Relaxed structures from a DFT study of antisite disorder in Rh2Si (Pnma); long-range order parameter 0.74, where 1 is ordered and 0 random

They can include metastable forms, forms that only their symmetry keeps from distorting, and reference structures, such as a clean host or a free molecule. Many lattices were held, and may come from another functional. Learned potentials proposed many of the starting structures, and made any amorphous part.

A periodic cell (128 Rh and 64 Si atoms), relaxed in PBEsol with the lattice free:
192
Lattice="5.3318 -11.8194 0.1138 10.6464 7.8728 -0.0887 -0.01 -0.1469 15.1492" pbc="T T T"
Rh 4.688 -2.996 0.271
Rh 9.924 0.613 0.299
Si 7.414 -6.648 0.374
Rh 4.454 0.847 0.44
Rh 9.91 4.694 0.391
Rh 7.342 -3.102 0.481
Rh 9.985 -6.871 0.579
Rh 9.917 -2.931 0.705
Rh 15.161 -2.728 0.758
Si 6.869 0.89 0.855
Si 6.991 4.825 0.882
Si 1.576 -2.976 1.04
Rh 1.834 0.877 1.023
Rh 4.329 -7.577 1.099
Rh 2.909 -5.038 1.096
Rh 12.491 -2.956 1.057
Si 12.065 0.96 1.077
Rh 5.851 -5.112 1.398
Rh 8.261 2.766 1.511
Rh 13.671 -5.138 1.626
Rh 3.051 -1.298 1.582
Rh 8.368 -8.648 1.67
Rh 8.277 -0.938 1.671
Rh 8.479 -5.018 1.804
Si 13.578 -1.193 1.969
Si 6.043 -9.066 2.088
Rh 10.978 2.965 2.112
Rh 5.608 -0.984 2.172
Rh 5.558 2.672 2.216
Rh 10.949 6.743 2.247
Rh 11.13 -1.054 2.252
Rh 11.074 -4.669 2.532
Rh 4.385 -3.308 2.792
Si 4.013 0.85 2.835
Rh 9.785 0.922 2.949
Si 9.521 4.882 2.947
Si 4.559 -6.161 3.032
Rh 9.761 -6.91 3.063
Si 9.461 -2.972 3.078
Rh 6.912 -6.898 3.198
Si 15.165 -3.174 3.156
Rh 7.049 -3.059 3.21
Rh 12.944 0.852 3.174
Rh 7.111 4.894 3.309
Rh 7.255 0.902 3.367
Rh 1.879 -3.047 3.451
Rh 1.626 0.967 3.623
Rh 12.836 -2.679 3.668
Rh 8.927 -8.98 4.344
Rh 3.568 -1.044 4.27
Rh 8.828 2.942 4.293
Rh 8.838 -5.02 4.44
Rh 8.834 -1.045 4.379
Rh 14.341 -4.904 4.51
Si 6.364 -1.09 4.504
Si 14.126 -0.837 4.543
Si 11.629 2.799 4.463
Si 6.409 2.93 4.531
Si 6.578 -8.724 4.588
Si 6.447 -4.952 4.558
Rh 3.352 -4.939 4.582
Si 1.196 -1.128 4.7
Si 11.418 -0.936 4.652
Si 11.924 -4.987 4.778
Rh 5.211 0.927 5.243
Rh 5.079 -6.989 5.342
Rh 10.534 -3.091 5.32
Rh 5.177 -3.042 5.346
Rh 10.52 4.793 5.272
Rh 10.47 -6.935 5.533
Rh 10.431 1.019 5.452
Rh 5.057 -10.196 5.729
Rh 7.854 -2.989 5.903
Rh 13.074 0.822 5.937
Rh 7.729 -7.043 5.979
Rh 7.871 1.02 6.094
Rh 7.82 4.89 6.081
Rh 2.509 -2.935 6.228
Rh 13.09 -3.126 6.275
Rh 2.627 0.941 6.298
Si 3.923 -1.143 6.623
Si 9.219 -8.768 6.705
Si 9.128 2.981 6.743
Si 3.844 -4.892 6.849
Si 9.025 -0.993 6.814
Si 8.997 -5.062 6.863
Rh 6.301 -4.977 7.004
Si 14.292 -5.016 6.97
Si 14.097 -1.083 7.019
Rh 0.64 -0.95 6.992
Rh 6.233 -0.899 7.024
Rh 6.175 2.848 7.024
Si 6.582 -8.91 7.064
Rh 11.439 -1.053 7.097
Rh 11.488 2.929 7.096
Rh 11.367 -5.026 7.277
Si 4.689 0.941 7.838
Rh 9.673 -2.963 8.005
Si 7.099 -2.904 8.116
Rh 4.081 -6.89 8.192
Rh 4.708 -2.96 8.178
Rh 9.772 0.956 8.168
Rh 9.77 4.935 8.158
Rh 14.95 -3.02 8.332
Si 12.23 0.924 8.267
Si 6.824 4.757 8.331
Rh 9.752 -7.025 8.358
Si 1.477 -2.769 8.374
Rh 6.75 -7.161 8.533
Si 12.011 -2.978 8.497
Si 1.267 0.735 8.535
Si 7.163 0.978 8.464
Rh 8.306 -9.439 8.893
Rh 2.879 -0.927 8.889
Rh 8.134 -4.897 9.149
Rh 2.816 -4.733 9.115
Si 5.108 -8.84 9.189
Rh 13.248 -4.994 9.246
Rh 8.143 -1.053 9.192
Rh 8.312 2.982 9.219
Si 5.431 -5.093 9.25
Rh 13.281 -1.063 9.255
Si 10.965 3.039 9.459
Rh 5.438 -0.638 9.647
Rh 5.591 2.524 9.631
Si 10.708 -5.022 9.793
Rh 10.705 -0.946 9.817
Rh 10.654 6.87 9.928
Si 8.282 -7.073 10.344
Rh 6.523 -3.017 10.413
Si 4.039 -2.969 10.481
Rh 9.41 -3.07 10.621
Si 9.186 4.979 10.59
Si 4.08 0.9 10.674
Si 9.587 1.074 10.668
Rh 12.211 1.17 10.694
Si 4.115 -6.934 10.803
Si 14.568 -3.106 10.75
Rh 1.602 -3.026 10.802
Rh 12.073 -6.931 10.865
Rh 1.745 0.927 10.87
Rh 6.195 -8.15 11.022
Rh 12.121 -3.027 10.958
Rh 7.254 0.893 10.952
Rh 6.304 -5.493 11.364
Rh 9.109 -8.794 11.657
Rh 9.116 -5.325 11.703
Rh 3.488 -4.949 11.812
Rh 3.47 -1.1 11.759
Rh 14.018 -1.055 11.814
Rh 8.658 3.012 11.923
Rh 13.868 -4.988 12.025
Si 6.527 -1.104 11.995
Rh 9.079 -0.889 11.988
Si 11.613 -0.879 12.112
Si 6.264 2.852 12.112
Si 11.798 3.08 12.162
Si 1.134 -1.071 12.25
Si 11.534 -4.998 12.435
Rh 5.091 -2.982 12.739
Si 7.046 -9.363 12.765
Rh 7.767 -3.123 12.832
Rh 10.393 4.965 12.774
Rh 5.186 0.821 12.877
Rh 10.516 1.32 12.944
Rh 5.112 -10.941 13.035
Rh 7.661 -7.03 13.116
Rh 10.489 -7.05 13.18
Rh 10.448 -2.893 13.169
Rh 4.872 -7.034 13.251
Rh 7.864 0.81 13.634
Rh 13.116 -2.948 13.689
Rh 2.463 0.519 13.704
Rh 7.808 4.875 13.696
Rh 2.31 -3.308 13.858
Rh 6.313 -4.957 13.978
Rh 12.814 0.396 14.053
Si 4.025 -9.062 14.205
Si 3.96 -5.097 14.165
Si 3.918 -1.283 14.174
Rh 9.009 -8.985 14.308
Rh 8.933 -5.006 14.348
Si 8.857 2.796 14.325
Si 8.75 -1.436 14.374
Si 14.368 -4.933 14.474
Rh 6.287 -1.14 14.516
Rh 0.738 -1.171 14.736
Rh 6.252 2.773 14.686
Si 11.441 2.784 14.675
Rh 11.534 -5.064 14.845
Si 11.452 -1.447 14.826
Rh 6.353 -8.852 14.883

A periodic cell (128 Rh and 64 Si atoms), relaxed in PBEsol with the lattice free:
192
Lattice="-10.7239 -4.0535 -7.532 -10.5863 3.9131 7.3977 0.0299 11.9695 -7.4754" pbc="T T T"
Rh -10.646 6.846 -12.698
Si -12.034 8.808 -12.103
Rh -14.362 8.847 -11.865
Si -8.9 9.363 -11.701
Rh -12.573 6.879 -10.793
Si -9.445 6.931 -10.601
Si -9.963 2.769 -10.53
Rh -10.704 8.948 -10.144
Rh -10.671 4.972 -10.024
Rh -7.569 8.63 -9.758
Rh -10.882 0.835 -9.696
Rh -16.2 8.994 -9.694
Si -5.106 8.924 -9.373
Rh -13.533 4.949 -9.088
Rh -13.57 8.795 -9.029
Rh -7.97 4.938 -8.728
Si -12.116 10.678 -8.459
Si -12.215 2.967 -8.373
Si -12.155 6.932 -8.409
Rh -9.579 10.76 -8.317
Si -1.553 10.849 -8.256
Si -6.911 10.907 -8.3
Rh -9.621 -1.044 -8.164
Si -6.916 6.927 -8.219
Rh -4.533 6.934 -8.174
Rh -9.713 7.032 -8.221
Rh -9.615 2.792 -8.149
Rh -4.528 10.863 -8.133
Rh -17.905 11.104 -8.071
Rh -15.219 10.824 -8.005
Rh -15.129 6.857 -7.938
Rh -11.527 4.918 -7.224
Rh -11.566 1.014 -7.06
Rh -11.486 8.908 -7.084
Rh -6.219 8.889 -7.12
Rh -11.691 -3.237 -6.982
Si -6.149 4.79 -7.006
Rh -16.833 4.885 -6.992
Si -19.668 8.823 -7.024
Rh -16.876 8.849 -7.044
Si -14.462 8.911 -6.768
Si -9.089 8.916 -6.846
Si -14.285 0.907 -6.695
Si -14.402 4.887 -6.722
Si -9.267 4.977 -6.691
Si -3.832 8.881 -6.715
Si -9.243 1.156 -6.507
Rh -9.131 -3.138 -6.429
Rh -13.058 11.132 -6.213
Rh -13.1 6.869 -6.081
Rh -7.867 6.925 -6.085
Rh -2.5 6.969 -6.07
Rh -7.777 10.932 -6.113
Si -10.635 -1.118 -6.032
Rh -13.12 2.943 -5.991
Rh -7.723 3.128 -6.04
Rh -18.541 6.904 -6.043
Rh -2.573 10.827 -5.989
Rh -13.068 -1.13 -5.89
Rh -8.031 -0.735 -5.831
Rh -5.235 6.583 -5.579
Rh -10.425 10.991 -5.486
Rh -10.448 3.127 -5.393
Rh -10.468 6.905 -5.362
Rh -18.616 10.389 -5.387
Rh -5.184 10.836 -5.431
Rh -15.782 6.779 -5.268
Rh -15.73 3.044 -5.223
Rh -15.905 10.887 -5.209
Rh -5.167 2.94 -5.141
Si -11.857 4.98 -4.828
Si -17.046 8.596 -4.725
Si -11.677 8.931 -4.673
Rh -6.314 13.025 -4.699
Si -17.211 4.95 -4.619
Si -6.333 8.921 -4.594
Si -1.325 8.94 -4.595
Rh -11.512 0.65 -4.481
Rh -16.905 0.874 -4.519
Si -6.628 1.006 -4.548
Rh -8.79 8.984 -4.46
Si -11.618 12.854 -4.49
Si -6.377 4.876 -4.395
Si -19.653 8.513 -4.416
Rh -14.044 8.823 -4.445
Si -16.78 13.034 -4.361
Rh -19.615 4.802 -4.35
Rh -14.116 4.907 -4.258
Rh -8.753 5.011 -4.3
Rh -3.714 8.776 -4.316
Rh -8.824 12.906 -4.314
Rh -14.22 0.954 -4.171
Rh -3.523 4.967 -4.217
Rh -8.98 1.255 -4.12
Rh -14.336 12.863 -4.051
Rh -1.637 3.009 -3.366
Rh -6.987 6.973 -3.423
Si -17.423 10.576 -3.357
Rh -12.315 10.877 -3.382
Rh -6.983 10.949 -3.376
Rh -17.873 2.917 -3.308
Rh -18.139 6.908 -3.274
Rh -1.732 6.963 -3.275
Rh -12.83 -1.184 -3.212
Rh -12.296 3.049 -3.246
Rh -12.273 6.814 -3.232
Si -15.245 -0.999 -3.083
Si -10.188 -0.718 -3.131
Rh -7.121 2.929 -3.135
Si -9.368 7.016 -3.136
Si -14.622 10.67 -3.112
Si -9.437 10.902 -3.124
Rh -7.703 -0.794 -3.048
Si -4.01 -0.839 -3.009
Si -4.028 2.901 -2.975
Si -9.647 3.211 -3.034
Si -14.677 6.899 -2.991
Si -14.883 2.911 -2.891
Si -4.156 6.905 -2.877
Rh -4.362 10.888 -2.907
Rh -16.135 8.812 -2.488
Rh -5.457 0.934 -2.41
Rh -16.298 4.978 -2.361
Rh -10.706 8.898 -2.388
Rh -10.671 12.811 -2.257
Rh -5.431 4.986 -2.197
Si -11.309 4.951 -2.078
Rh -5.49 8.767 -2.149
Rh -16.235 1.001 -2.009
Rh -10.673 1.25 -1.88
Si -18.991 4.741 -1.89
Rh -8.087 9.086 -1.861
Si -18.806 1.02 -1.67
Si -8.14 1.149 -1.7
Rh -8.042 4.859 -1.656
Rh -8.04 12.83 -1.662
Rh -13.611 4.959 -1.567
Rh -13.401 8.894 -1.638
Rh -2.811 0.811 -1.516
Rh -2.786 5.088 -1.541
Rh -13.295 12.811 -1.508
Rh -13.37 0.765 -1.309
Si -17.498 6.709 -0.965
Rh -17.586 3.064 -0.854
Rh -10.01 6.525 -0.865
Si -12.007 10.845 -0.927
Si -12.447 2.899 -0.837
Rh -1.533 2.934 -0.806
Si -6.665 3.128 -0.767
Rh -7.115 7.004 -0.814
Si -6.787 10.898 -0.826
Si -12.357 6.921 -0.738
Rh -4.28 2.978 -0.616
Rh -10.041 3.58 -0.618
Rh -9.657 10.839 -0.641
Rh -15.158 7.046 -0.523
Rh -9.784 14.821 -0.533
Rh -15.014 2.918 -0.4
Rh -4.391 6.984 -0.426
Rh -6.222 1.018 0.21
Rh -11.398 8.847 0.326
Si -11.338 0.767 0.406
Rh -9.052 1.173 0.456
Rh -16.728 4.98 0.534
Rh -5.959 5.012 0.495
Rh -8.809 8.631 0.494
Rh -11.353 12.822 0.482
Si -3.785 0.958 0.718
Rh -12.003 4.764 0.701
Si -14.204 8.93 0.672
Si -14.749 0.816 0.825
Rh -17.022 1.087 0.772
Si -14.42 4.977 0.775
Si -8.793 5.08 0.762
Rh -12.928 2.253 1.418
Rh -7.619 3.101 1.542
Rh -13.12 7.042 1.489
Rh -7.568 6.815 1.726
Rh -10.344 6.812 1.921
Rh -4.971 2.991 2
Rh -10.345 2.886 2.095
Rh -10.417 10.854 2.074
Rh -15.833 3.054 2.328
Si -11.701 8.891 2.752
Rh -13.816 4.906 3.046
Si -11.419 4.858 3.003
Rh -8.797 4.877 3.325
Rh -12.244 2.87 4.17
Si -9.699 6.861 4.249
Rh -7.176 2.966 4.342
Si -9.559 2.847 4.492
Rh -10.662 4.92 5.301

A periodic cell (128 Rh and 64 Si atoms), relaxed in PBEsol with the lattice free:
192
Lattice="-10.5463 -7.9538 0.1696 -10.617 8.0524 0.1475 0.2129 0.0206 -15.02" pbc="T T T"
Rh -11.266 -6.976 -14.573
Rh -5.915 -2.959 -14.611
Rh -5.828 0.722 -14.603
Rh -11.363 4.997 -14.542
Si -8.48 -3.012 -14.296
Rh -10.983 1.014 -14.327
Rh -16.461 1.17 -14.281
Rh -10.891 -2.901 -14.186
Rh -16.563 -2.818 -14.222
Rh -3.366 1.081 -14.135
Si -8.921 5.202 -14.119
Si -19.46 1 -14.029
Si -14.103 1.085 -13.972
Si -14.081 5.102 -14.028
Si -14.207 -2.807 -13.87
Rh -8.323 1.128 -13.927
Rh -7.443 -4.988 -13.415
Rh -2.185 -1.08 -13.397
Rh -12.762 -0.917 -13.321
Rh -18.151 -0.8 -13.269
Rh -12.781 -4.658 -13.2
Rh -12.746 2.966 -13.248
Rh -7.586 3.451 -13.177
Rh -7.529 -1.197 -13.074
Si -10.236 -5.116 -12.94
Rh -4.811 -1.103 -12.786
Rh -15.371 3.262 -12.783
Rh -10.224 6.997 -12.76
Rh -10.126 3.104 -12.623
Rh -4.91 3.355 -12.643
Rh -15.532 -0.954 -12.544
Rh -10.258 -0.848 -12.42
Si -6.248 -3.056 -12.151
Rh -6.208 1.12 -12.172
Si -11.435 5.026 -12.099
Rh -11.573 -6.846 -12.031
Si -11.408 1.264 -11.955
Rh -9.037 -3.239 -11.884
Si -11.51 -2.963 -11.905
Si -16.952 -2.786 -11.77
Rh -16.593 1.266 -11.741
Rh -3.601 1.175 -11.638
Rh -19.389 1.323 -11.629
Rh -13.732 5.054 -11.6
Rh -13.758 0.963 -11.537
Rh -13.776 -2.642 -11.404
Rh -8.59 0.974 -11.378
Rh -8.855 5.105 -11.324
Si -12.234 -0.82 -10.718
Rh -6.941 -4.811 -10.576
Rh -6.514 -1.179 -10.562
Si -3.84 -0.949 -10.606
Rh -17.572 -0.805 -10.561
Rh -6.971 3.129 -10.593
Rh -12.447 -4.906 -10.506
Rh -11.844 3.308 -10.354
Rh -11.868 6.85 -10.434
Si -9.347 -4.893 -10.252
Si -9.105 -1.022 -10.263
Si -19.971 -0.611 -10.342
Si -9.316 2.924 -10.3
Si -4.238 3.126 -10.291
Si -14.841 -0.761 -10.197
Rh -14.846 3.18 -10.25
Rh -10.771 -2.866 -9.678
Rh -10.738 0.884 -9.658
Rh -10.695 -6.726 -9.602
Rh -15.931 -2.825 -9.555
Rh -5.407 1.199 -9.57
Si -5.536 -3.143 -9.47
Si -10.544 5.083 -9.357
Rh -16.012 1.065 -9.209
Rh -8.105 -2.877 -9.09
Rh -2.722 0.742 -9.135
Rh -18.692 1.109 -8.852
Rh -13.375 1.345 -8.87
Rh -13.371 -3.108 -8.761
Rh -8.01 1.235 -8.755
Rh -13.345 5.058 -8.85
Rh -7.972 5.161 -8.681
Rh -12.233 -0.882 -8.363
Rh -4.687 -1.127 -8.35
Si -17.309 -0.802 -8.263
Si -11.995 -4.959 -8.185
Si -1.647 -1.027 -8.106
Si -7.044 -0.836 -8.145
Rh -6.308 3.186 -8.087
Rh -9.916 7.054 -8.143
Si -6.799 -5.164 -8.048
Rh -9.897 3.127 -7.989
Rh -9.568 -4.904 -7.867
Rh -9.636 -0.909 -7.842
Si -12.291 3.159 -7.849
Rh -14.926 -1.077 -7.697
Rh -3.821 2.677 -7.655
Rh -14.974 3.038 -7.635
Rh -6.252 -3.072 -7.108
Rh -11.355 -6.89 -6.926
Si -16.461 -2.785 -6.894
Rh -11.323 -2.93 -6.845
Si -3.751 -2.837 -6.844
Si -3.548 0.523 -6.772
Rh -5.917 0.947 -6.79
Rh -11.56 1.143 -6.778
Rh -11.392 5.152 -6.766
Si -8.768 -2.884 -6.727
Rh -16.961 0.828 -6.582
Si -19.524 1.016 -6.642
Si -9.155 1.088 -6.579
Si -9.065 4.936 -6.592
Si -14.268 0.998 -6.513
Si -13.897 -3.074 -6.379
Rh -7.833 2.926 -5.958
Rh -7.695 -0.968 -5.833
Rh -7.898 -5.175 -5.708
Rh -13.01 -0.988 -5.719
Si -10.264 -4.737 -5.609
Rh -13.178 3.467 -5.551
Rh -4.829 -1.212 -5.452
Si -18.106 -1.023 -5.452
Rh -2.027 -0.948 -5.518
Rh -5.15 3.366 -5.45
Rh -12.55 -4.918 -5.295
Rh -10.38 -0.791 -5.231
Rh -9.87 7.391 -5.218
Rh -15.739 2.891 -5.062
Rh -15.741 -1.189 -5.044
Rh -10.461 3.11 -5.019
Si -11.571 -6.914 -4.575
Rh -6.492 -3.034 -4.523
Si -6.361 1.056 -4.476
Si -11.563 -2.715 -4.384
Rh -9.151 -3.163 -4.27
Rh -3.687 1.006 -4.31
Si -11.603 1.097 -4.311
Si -11.767 5.066 -4.286
Rh -8.643 5.084 -4.266
Si -16.552 0.944 -4.185
Rh -8.765 1.052 -4.156
Si -14.646 4.918 -4.17
Rh -14.059 0.906 -4.065
Si -16.849 -2.973 -4.018
Rh -13.953 -3.025 -3.842
Si -19.152 1.058 -3.759
Rh -6.954 -0.927 -3.194
Si -2.067 -0.512 -3.161
Rh -6.991 2.995 -3.227
Rh -7.023 -5.206 -3.148
Si -4.565 -0.954 -2.999
Rh -12.209 -0.887 -3
Rh -17.643 -0.831 -3.017
Rh -12.49 2.983 -2.956
Si -12.434 -4.779 -2.939
Si -4.438 3.036 -2.922
Si -9.311 3.052 -2.777
Si -9.464 6.798 -2.764
Si -9.348 -4.957 -2.664
Rh -9.541 -1.029 -2.75
Si -14.821 2.863 -2.75
Si -14.575 -0.993 -2.603
Rh -10.59 -7.079 -2.475
Rh -5.373 -3.146 -2.206
Rh -10.699 4.88 -2.183
Rh -5.417 1.09 -2.114
Rh -13.334 5.474 -2.129
Rh -10.848 -3.248 -2.05
Rh -10.666 1.21 -2.031
Rh -15.95 -2.899 -1.853
Rh -15.926 0.986 -1.895
Rh -2.694 1.392 -1.767
Rh -8.073 -3.096 -1.598
Rh -8.098 0.879 -1.551
Rh -8.081 5.148 -1.42
Rh -18.683 1.02 -1.245
Rh -13.273 0.952 -1.202
Rh -13.275 -2.793 -1.086
Si -6.945 -1.081 -0.75
Si -1.735 -1.028 -0.669
Rh -4.256 -1.05 -0.573
Si -11.826 -0.949 -0.579
Si -12.02 2.923 -0.574
Rh -6.909 2.895 -0.554
Si -17.239 3.028 -0.606
Si -17.372 -0.876 -0.485
Rh -9.903 7.017 -0.482
Si -12.113 -4.813 -0.385
Rh -4.34 3.13 -0.384
Rh -14.705 3.155 -0.361
Rh -9.672 -5.031 -0.278
Rh -9.568 3.081 -0.289
Rh -9.471 -0.99 -0.201
Rh -15.024 -0.903 -0.204
